Relaxed point defects in Ba3CuGa2 (C2/c)

Each is one defect in a periodic cell, named by the atoms that it adds and removes. Nearby atoms may have rearranged, and its site needn't be the most stable one. Unless it was free, the lattice is the bulk crystal's, which may come from another functional.

One Ba vacancy (Ba23Cu8Ga16), relaxed in PBEsol:
47
Lattice="1.3993 -10.7061 -6.7775 -2.7985 0 13.5549 -11.8413 0 6.7606" pbc="T T T"
Ba -2.938 -9.598 -2.942
Ga -1.604 -7.63 -0.584
Ba -6.804 -9.598 -0.463
Ba -1.591 -4.312 -0.501
Ga -3.649 -8.492 0.52
Ba -0.35 -9.775 1.694
Cu -5.547 -7.559 1.663
Ba -5.612 -4.343 1.666
Cu -0.35 -2.414 1.694
Ba -2.331 -6.476 2.843
Ga -2.34 -3.183 2.785
Ga -7.441 -8.373 2.866
Ba -4.35 -9.606 3.83
Ga -9.557 -7.716 3.898
Ba -9.574 -4.263 3.881
Ga -4.317 -2.233 3.95
Cu -1.118 -8.405 4.945
Ba -6.27 -6.221 5.075
Cu -6.27 -3.061 5.075
Cu -11.422 -8.405 5.205
Ga -8.223 -2.233 6.2
Ba -8.191 -9.606 6.319
Ga -2.984 -7.716 6.251
Ba -2.967 -4.263 6.268
Ba -4.98 -1.101 7.248
Ga -5.1 -8.373 7.283
Ba -10.21 -6.476 7.306
Ga -10.201 -3.183 7.364
Cu -6.994 -7.559 8.486
Ba -6.929 -4.343 8.483
Cu -1.749 -2.273 8.472
Ga -8.892 -8.492 9.629
Ba -3.589 -6.568 9.641
Ba -9.001 -1.019 9.628
Ga -3.659 -3.085 9.66
Ga -10.937 -7.63 10.733
Ba -10.95 -4.312 10.651
Ga -5.712 -2.221 10.761
Ba -12.8 -0.865 11.558
Ba -7.67 -6.316 11.852
Cu -7.67 -3.051 11.852
Ba -2.539 -0.865 12.146
Ga -9.627 -2.221 12.943
Ga -11.68 -3.085 14.045
Ba -11.751 -6.568 14.063
Ba -6.338 -1.019 14.076
Ba -10.359 -1.101 16.456

One Cu vacancy (Ba24Cu7Ga16), relaxed in PBEsol:
47
Lattice="1.3993 -10.7061 -6.7775 -2.7985 0 13.5549 -11.8413 0 6.7606" pbc="T T T"
Ba 1.049 -9.682 -5.083
Ba -2.906 -9.629 -2.901
Ba -6.837 -9.629 -0.505
Ga -1.575 -7.653 -0.55
Ba -1.604 -4.282 -0.464
Ga -3.616 -8.471 0.589
Ba -0.35 -9.866 1.694
Cu -5.563 -7.612 1.686
Ba -5.537 -4.379 1.696
Cu -0.35 -2.225 1.694
Ga -7.523 -8.432 2.795
Ga -2.293 -3.112 2.797
Ba -2.281 -6.459 2.929
Ba -9.63 -4.172 3.727
Ba -4.322 -9.601 3.883
Ga -9.546 -7.548 3.939
Ga -4.276 -2.269 4.025
Cu -11.478 -8.465 5.047
Cu -1.063 -8.465 5.103
Ba -6.27 -6.289 5.075
Cu -6.27 -3.103 5.075
Ga -8.264 -2.269 6.124
Ga -2.995 -7.548 6.21
Ba -8.219 -9.601 6.267
Ba -2.911 -4.172 6.423
Ba -10.26 -6.459 7.22
Ba -5.106 -1.092 7.255
Ga -5.018 -8.432 7.354
Ga -10.248 -3.112 7.352
Cu -6.977 -7.612 8.463
Ba -7.004 -4.379 8.453
Ga -8.925 -8.471 9.561
Ga -3.699 -3.056 9.583
Ba -3.725 -6.418 9.704
Ba -8.91 -1.076 9.661
Ba -10.937 -4.282 10.614
Ga -10.966 -7.653 10.699
Ga -5.731 -2.251 10.751
Ba -12.836 -0.964 11.767
Ba -7.67 -6.362 11.852
Cu -7.67 -3.127 11.852
Ba -2.504 -0.964 11.937
Ga -9.608 -2.251 12.953
Ba -11.614 -6.418 14
Ba -6.429 -1.076 14.043
Ga -11.641 -3.056 14.121
Ba -10.234 -1.092 16.449

One Ga vacancy (Ba24Cu8Ga15), relaxed in PBEsol:
47
Lattice="1.3993 -10.7061 -6.7775 -2.7985 0 13.5549 -11.8413 0 6.7606" pbc="T T T"
Ba -3.02 -9.624 -2.943
Ga -1.535 -7.741 -0.636
Ba -6.816 -9.607 -0.533
Ba -1.632 -4.331 -0.453
Ga -3.622 -8.423 0.576
Ba -10.695 -9.7 1.697
Cu -5.561 -7.55 1.664
Ba -5.571 -4.345 1.657
Ba -0.403 -9.755 1.788
Ga -7.493 -8.441 2.78
Ga -2.282 -3.066 2.821
Ba -2.295 -6.429 2.93
Ba -9.514 -4.281 3.832
Ba -4.316 -9.622 3.882
Cu -9.393 -7.508 3.867
Ga -4.319 -2.259 3.974
Ba -6.226 -6.315 5.071
Cu -6.274 -3.089 5.075
Ba -1.11 -0.891 5.109
Ba -8.186 -9.567 6.174
Ga -2.964 -7.624 6.215
Ga -8.233 -2.261 6.175
Ba -2.983 -4.271 6.323
Ba -10.315 -6.529 7.09
Ga -10.25 -3.171 7.321
Ba -5.021 -1.086 7.262
Ga -4.973 -8.436 7.403
Cu -6.985 -7.621 8.414
Ba -6.966 -4.421 8.44
Cu -12.18 -2.232 8.433
Cu -1.766 -2.254 8.483
Ga -8.97 -8.434 9.477
Ga -3.695 -3.152 9.599
Ba -8.872 -1.124 9.625
Ba -3.588 -6.529 9.796
Ba -10.957 -4.233 10.604
Ga -10.937 -7.58 10.721
Ga -5.713 -2.295 10.757
Cu -12.867 -8.477 11.849
Ba -7.689 -6.326 11.803
Cu -7.689 -3.098 11.85
Ba -2.458 -1.029 11.894
Ga -9.637 -2.2 12.932
Ba -11.621 -6.414 13.991
Ba -6.415 -1.075 14.034
Ga -11.657 -3.051 14.094
Ba -10.33 -1.072 16.419
